Relaxed structures from a DFT study of the solute Cu on the (0001) surface of Ru (P63/mmc); unreconstructed, on the vicinal (01-19) surface with terraces 10.5 Å wide on average, between A and B steps in turn, one Cu per 8.1 Å of step

They can include metastable forms, forms that only their symmetry keeps from distorting, and reference structures, such as a clean host or a free molecule. Many lattices were held, and may come from another functional.

A slab (1 Cu and 138 Ru atoms), relaxed in PBEsol with the first 69 atoms held:
139
Lattice="8.0601 0 0 4.0301 21.3647 0 0 0 24.2" pbc="T T F"
Ru 2.687 12.112 5.488
Ru 5.373 12.112 5.488
Ru 8.06 12.112 5.488
Ru 1.343 1.81 5.565
Ru 4.03 1.81 5.565
Ru 6.717 1.81 5.565
Ru 4.03 14.392 5.949
Ru 6.717 14.392 5.949
Ru 9.403 14.392 5.949
Ru 2.687 4.09 6.026
Ru 5.373 4.09 6.026
Ru 8.06 4.09 6.026
Ru 5.373 16.673 6.41
Ru 8.06 16.673 6.41
Ru 10.747 16.673 6.41
Ru 1.343 6.371 6.487
Ru 4.03 6.371 6.487
Ru 6.717 6.371 6.487
Ru 2.687 8.651 6.949
Ru 5.373 8.651 6.949
Ru 8.06 8.651 6.949
Ru 4.03 18.954 6.872
Ru 6.717 18.954 6.872
Ru 9.403 18.954 6.872
Ru 5.373 21.234 7.333
Ru 8.06 21.234 7.333
Ru 10.747 21.234 7.333
Ru 4.03 10.932 7.41
Ru 6.717 10.932 7.41
Ru 9.403 10.932 7.41
Ru 2.687 2.15 7.794
Ru 5.373 2.15 7.794
Ru 8.06 2.15 7.794
Ru 2.687 13.213 7.871
Ru 5.373 13.213 7.871
Ru 8.06 13.213 7.871
Ru 1.343 4.431 8.255
Ru 4.03 4.431 8.255
Ru 6.717 4.431 8.255
Ru 4.03 15.493 8.332
Ru 6.717 15.493 8.332
Ru 9.403 15.493 8.332
Ru 2.687 6.711 8.717
Ru 5.373 6.711 8.717
Ru 8.06 6.711 8.717
Ru 5.373 17.774 8.793
Ru 8.06 17.774 8.793
Ru 10.747 17.774 8.793
Ru 4.03 8.992 9.178
Ru 6.717 8.992 9.178
Ru 9.403 8.992 9.178
Ru 4.03 20.054 9.255
Ru 6.717 20.054 9.255
Ru 9.403 20.054 9.255
Ru 2.687 11.272 9.639
Ru 5.373 11.272 9.639
Ru 8.06 11.272 9.639
Ru 1.343 0.97 9.716
Ru 4.03 0.97 9.716
Ru 6.717 0.97 9.716
Ru 4.03 13.553 10.1
Ru 6.717 13.553 10.1
Ru 9.403 13.553 10.1
Ru 2.687 3.251 10.177
Ru 5.373 3.251 10.177
Ru 8.06 3.251 10.177
Ru 5.373 15.834 10.562
Ru 8.06 15.834 10.562
Ru 10.747 15.834 10.562
Ru 1.343 5.532 10.637
Ru 4.03 5.531 10.639
Ru 6.717 5.531 10.639
Ru 4.029 18.121 11.012
Ru 6.718 18.121 11.012
Ru 9.403 18.121 11.016
Ru 2.686 7.821 11.093
Ru 5.373 7.822 11.093
Ru 8.061 7.821 11.093
Ru 5.373 20.415 11.486
Ru 8.056 20.407 11.486
Ru 10.75 20.407 11.486
Ru 4.029 10.115 11.558
Ru 6.718 10.115 11.558
Ru 9.403 10.117 11.559
Ru 2.68 1.319 11.963
Ru 5.373 1.319 11.971
Ru 8.066 1.319 11.963
Ru 2.686 12.381 12.036
Ru 5.373 12.38 12.035
Ru 8.06 12.381 12.036
Ru 1.343 3.588 12.431
Ru 4.029 3.588 12.424
Ru 6.718 3.588 12.424
Ru 4.031 14.655 12.513
Ru 6.716 14.655 12.513
Ru 9.403 14.656 12.512
Ru 2.686 5.867 12.879
Ru 5.373 5.865 12.878
Ru 8.061 5.867 12.879
Ru 5.373 16.924 12.946
Ru 8.06 16.93 12.949
Ru 10.746 16.93 12.949
Ru 4.031 8.142 13.32
Ru 6.716 8.142 13.32
Ru 9.403 8.142 13.323
Ru 4.031 19.216 13.401
Ru 6.716 19.216 13.401
Ru 9.403 19.216 13.403
Ru 2.686 10.468 13.823
Ru 5.373 10.465 13.823
Ru 8.06 10.468 13.823
Ru 1.343 0.16 13.863
Ru 3.997 0.162 13.858
Ru 6.749 0.162 13.858
Ru 4.03 12.74 14.204
Ru 6.717 12.74 14.204
Ru 9.403 12.74 14.203
Ru 2.684 2.432 14.275
Ru 5.373 2.442 14.298
Ru 8.063 2.432 14.275
Ru 5.373 14.992 14.648
Ru 8.06 14.994 14.65
Ru 10.746 14.994 14.65
Ru 1.343 4.701 14.728
Ru 4.031 4.689 14.727
Ru 6.715 4.689 14.727
Ru 4.036 17.312 15.101
Ru 6.711 17.312 15.101
Ru 9.403 17.316 15.103
Ru 2.686 7.014 15.164
Ru 5.373 7.013 15.161
Ru 8.061 7.014 15.164
Ru 5.373 19.467 15.505
Ru 8.067 19.476 15.515
Ru 10.74 19.476 15.515
Ru 4.03 9.17 15.583
Ru 6.717 9.17 15.583
Ru 9.403 9.171 15.585
Cu 5.373 0.335 15.937

A slab (1 Cu and 138 Ru atoms), relaxed in PBEsol with the first 69 atoms held:
139
Lattice="8.0601 0 0 4.0301 21.3647 0 0 0 24.2" pbc="T T F"
Ru 2.687 12.112 5.488
Ru 5.373 12.112 5.488
Ru 8.06 12.112 5.488
Ru 1.343 1.81 5.565
Ru 4.03 1.81 5.565
Ru 6.717 1.81 5.565
Ru 4.03 14.392 5.949
Ru 6.717 14.392 5.949
Ru 9.403 14.392 5.949
Ru 2.687 4.09 6.026
Ru 5.373 4.09 6.026
Ru 8.06 4.09 6.026
Ru 5.373 16.673 6.41
Ru 8.06 16.673 6.41
Ru 10.747 16.673 6.41
Ru 1.343 6.371 6.487
Ru 4.03 6.371 6.487
Ru 6.717 6.371 6.487
Ru 2.687 8.651 6.949
Ru 5.373 8.651 6.949
Ru 8.06 8.651 6.949
Ru 4.03 18.954 6.872
Ru 6.717 18.954 6.872
Ru 9.403 18.954 6.872
Ru 5.373 21.234 7.333
Ru 8.06 21.234 7.333
Ru 10.747 21.234 7.333
Ru 4.03 10.932 7.41
Ru 6.717 10.932 7.41
Ru 9.403 10.932 7.41
Ru 2.687 2.15 7.794
Ru 5.373 2.15 7.794
Ru 8.06 2.15 7.794
Ru 2.687 13.213 7.871
Ru 5.373 13.213 7.871
Ru 8.06 13.213 7.871
Ru 1.343 4.431 8.255
Ru 4.03 4.431 8.255
Ru 6.717 4.431 8.255
Ru 4.03 15.493 8.332
Ru 6.717 15.493 8.332
Ru 9.403 15.493 8.332
Ru 2.687 6.711 8.717
Ru 5.373 6.711 8.717
Ru 8.06 6.711 8.717
Ru 5.373 17.774 8.793
Ru 8.06 17.774 8.793
Ru 10.747 17.774 8.793
Ru 4.03 8.992 9.178
Ru 6.717 8.992 9.178
Ru 9.403 8.992 9.178
Ru 4.03 20.054 9.255
Ru 6.717 20.054 9.255
Ru 9.403 20.054 9.255
Ru 2.687 11.272 9.639
Ru 5.373 11.272 9.639
Ru 8.06 11.272 9.639
Ru 1.343 0.97 9.716
Ru 4.03 0.97 9.716
Ru 6.717 0.97 9.716
Ru 4.03 13.553 10.1
Ru 6.717 13.553 10.1
Ru 9.403 13.553 10.1
Ru 2.687 3.251 10.177
Ru 5.373 3.251 10.177
Ru 8.06 3.251 10.177
Ru 5.373 15.834 10.562
Ru 8.06 15.834 10.562
Ru 10.747 15.834 10.562
Ru 1.343 5.531 10.643
Ru 4.031 5.531 10.643
Ru 6.717 5.527 10.636
Ru 4.029 18.119 11.009
Ru 6.717 18.12 11.011
Ru 9.404 18.119 11.009
Ru 2.687 7.819 11.099
Ru 5.372 7.823 11.091
Ru 8.062 7.823 11.091
Ru 5.373 20.414 11.497
Ru 8.06 20.414 11.497
Ru 10.747 20.413 11.498
Ru 4.03 10.114 11.559
Ru 6.717 10.116 11.558
Ru 9.404 10.114 11.559
Ru 2.687 1.301 11.952
Ru 5.373 1.31 11.969
Ru 8.06 1.31 11.969
Ru 2.687 12.381 12.036
Ru 5.372 12.378 12.035
Ru 8.061 12.378 12.035
Ru 1.343 3.585 12.424
Ru 4.03 3.585 12.424
Ru 6.717 3.583 12.43
Ru 4.03 14.653 12.513
Ru 6.717 14.654 12.512
Ru 9.404 14.653 12.513
Ru 2.687 5.865 12.877
Ru 5.383 5.871 12.872
Ru 8.051 5.871 12.872
Ru 5.373 16.925 12.941
Ru 8.06 16.925 12.941
Ru 10.747 16.925 12.943
Ru 4.032 8.141 13.324
Ru 6.717 8.142 13.322
Ru 9.401 8.141 13.324
Ru 4.031 19.21 13.395
Ru 6.717 19.211 13.397
Ru 9.403 19.21 13.395
Ru 2.687 10.466 13.823
Ru 5.371 10.465 13.828
Ru 8.062 10.465 13.828
Ru 1.343 0.161 13.883
Ru 4.03 0.161 13.883
Ru 6.717 0.158 13.884
Ru 4.032 12.738 14.204
Ru 6.717 12.738 14.202
Ru 9.402 12.738 14.204
Ru 2.687 2.398 14.274
Ru 5.368 2.428 14.277
Ru 8.065 2.428 14.277
Ru 5.374 14.993 14.648
Ru 8.059 14.993 14.648
Ru 1.323 4.702 14.737
Ru 4.051 4.702 14.737
Ru 6.717 4.684 14.725
Ru 10.747 14.994 14.651
Ru 4.03 17.307 15.097
Ru 6.717 17.306 15.097
Ru 9.404 17.307 15.097
Ru 2.687 7.004 15.165
Ru 5.37 7.013 15.161
Ru 8.064 7.013 15.161
Ru 5.373 19.46 15.499
Ru 8.061 19.46 15.499
Ru 10.747 19.464 15.497
Ru 4.03 9.168 15.585
Ru 6.717 9.172 15.586
Ru 9.404 9.168 15.585
Cu 2.687 3.549 16.501

A slab (1 Cu and 138 Ru atoms), relaxed in PBEsol with the first 69 atoms held:
139
Lattice="8.0601 0 0 4.0301 21.3647 0 0 0 24.2" pbc="T T F"
Ru 2.687 12.112 5.488
Ru 5.373 12.112 5.488
Ru 8.06 12.112 5.488
Ru 1.343 1.81 5.565
Ru 4.03 1.81 5.565
Ru 6.717 1.81 5.565
Ru 4.03 14.392 5.949
Ru 6.717 14.392 5.949
Ru 9.403 14.392 5.949
Ru 2.687 4.09 6.026
Ru 5.373 4.09 6.026
Ru 8.06 4.09 6.026
Ru 5.373 16.673 6.41
Ru 8.06 16.673 6.41
Ru 10.747 16.673 6.41
Ru 1.343 6.371 6.487
Ru 4.03 6.371 6.487
Ru 6.717 6.371 6.487
Ru 2.687 8.651 6.949
Ru 5.373 8.651 6.949
Ru 8.06 8.651 6.949
Ru 4.03 18.954 6.872
Ru 6.717 18.954 6.872
Ru 9.403 18.954 6.872
Ru 5.373 21.234 7.333
Ru 8.06 21.234 7.333
Ru 10.747 21.234 7.333
Ru 4.03 10.932 7.41
Ru 6.717 10.932 7.41
Ru 9.403 10.932 7.41
Ru 2.687 2.15 7.794
Ru 5.373 2.15 7.794
Ru 8.06 2.15 7.794
Ru 2.687 13.213 7.871
Ru 5.373 13.213 7.871
Ru 8.06 13.213 7.871
Ru 1.343 4.431 8.255
Ru 4.03 4.431 8.255
Ru 6.717 4.431 8.255
Ru 4.03 15.493 8.332
Ru 6.717 15.493 8.332
Ru 9.403 15.493 8.332
Ru 2.687 6.711 8.717
Ru 5.373 6.711 8.717
Ru 8.06 6.711 8.717
Ru 5.373 17.774 8.793
Ru 8.06 17.774 8.793
Ru 10.747 17.774 8.793
Ru 4.03 8.992 9.178
Ru 6.717 8.992 9.178
Ru 9.403 8.992 9.178
Ru 4.03 20.054 9.255
Ru 6.717 20.054 9.255
Ru 9.403 20.054 9.255
Ru 2.687 11.272 9.639
Ru 5.373 11.272 9.639
Ru 8.06 11.272 9.639
Ru 1.343 0.97 9.716
Ru 4.03 0.97 9.716
Ru 6.717 0.97 9.716
Ru 4.03 13.553 10.1
Ru 6.717 13.553 10.1
Ru 9.403 13.553 10.1
Ru 2.687 3.251 10.177
Ru 5.373 3.251 10.177
Ru 8.06 3.251 10.177
Ru 5.373 15.834 10.562
Ru 8.06 15.834 10.562
Ru 10.747 15.834 10.562
Ru 1.343 5.531 10.636
Ru 4.029 5.53 10.637
Ru 6.717 5.53 10.637
Ru 4.028 18.121 11.009
Ru 6.719 18.121 11.009
Ru 9.403 18.121 11.01
Ru 2.686 7.82 11.093
Ru 5.373 7.82 11.091
Ru 8.061 7.82 11.093
Ru 5.373 20.416 11.493
Ru 8.059 20.414 11.495
Ru 10.748 20.414 11.495
Ru 4.03 10.112 11.56
Ru 6.717 10.112 11.56
Ru 9.403 10.114 11.559
Ru 2.686 1.311 11.968
Ru 5.373 1.309 11.967
Ru 8.061 1.311 11.968
Ru 2.693 12.377 12.03
Ru 8.054 12.377 12.03
Ru 5.373 12.377 12.051
Ru 1.343 3.586 12.426
Ru 4.029 3.586 12.425
Ru 6.717 3.586 12.425
Ru 4.036 14.654 12.504
Ru 6.71 14.654 12.504
Ru 9.403 14.652 12.517
Ru 2.686 5.863 12.876
Ru 5.373 5.863 12.875
Ru 8.061 5.863 12.876
Ru 5.373 16.929 12.939
Ru 8.059 16.936 12.938
Ru 10.748 16.936 12.938
Ru 4.032 8.137 13.318
Ru 6.714 8.137 13.318
Ru 9.403 8.139 13.321
Ru 4.032 19.215 13.397
Ru 6.714 19.215 13.397
Ru 9.403 19.209 13.402
Ru 2.689 10.466 13.822
Ru 5.373 10.461 13.825
Ru 8.058 10.466 13.822
Ru 1.343 0.164 13.886
Ru 4.031 0.158 13.884
Ru 6.716 0.158 13.884
Ru 4.029 12.738 14.211
Ru 6.717 12.738 14.211
Ru 9.403 12.704 14.199
Ru 2.686 2.428 14.272
Ru 5.373 2.428 14.272
Ru 8.06 2.428 14.272
Ru 5.373 14.997 14.643
Ru 1.343 4.694 14.726
Ru 4.03 4.69 14.725
Ru 6.717 4.69 14.725
Ru 8.038 15.016 14.656
Ru 10.769 15.016 14.656
Ru 4.028 17.309 15.094
Ru 6.719 17.309 15.094
Ru 9.403 17.313 15.104
Ru 2.686 7.012 15.162
Ru 5.373 7.008 15.161
Ru 8.061 7.012 15.162
Ru 5.373 19.469 15.502
Ru 8.056 19.469 15.501
Ru 10.751 19.469 15.501
Ru 4.029 9.167 15.581
Ru 6.717 9.167 15.581
Ru 9.403 9.172 15.585
Cu 9.403 13.859 16.4
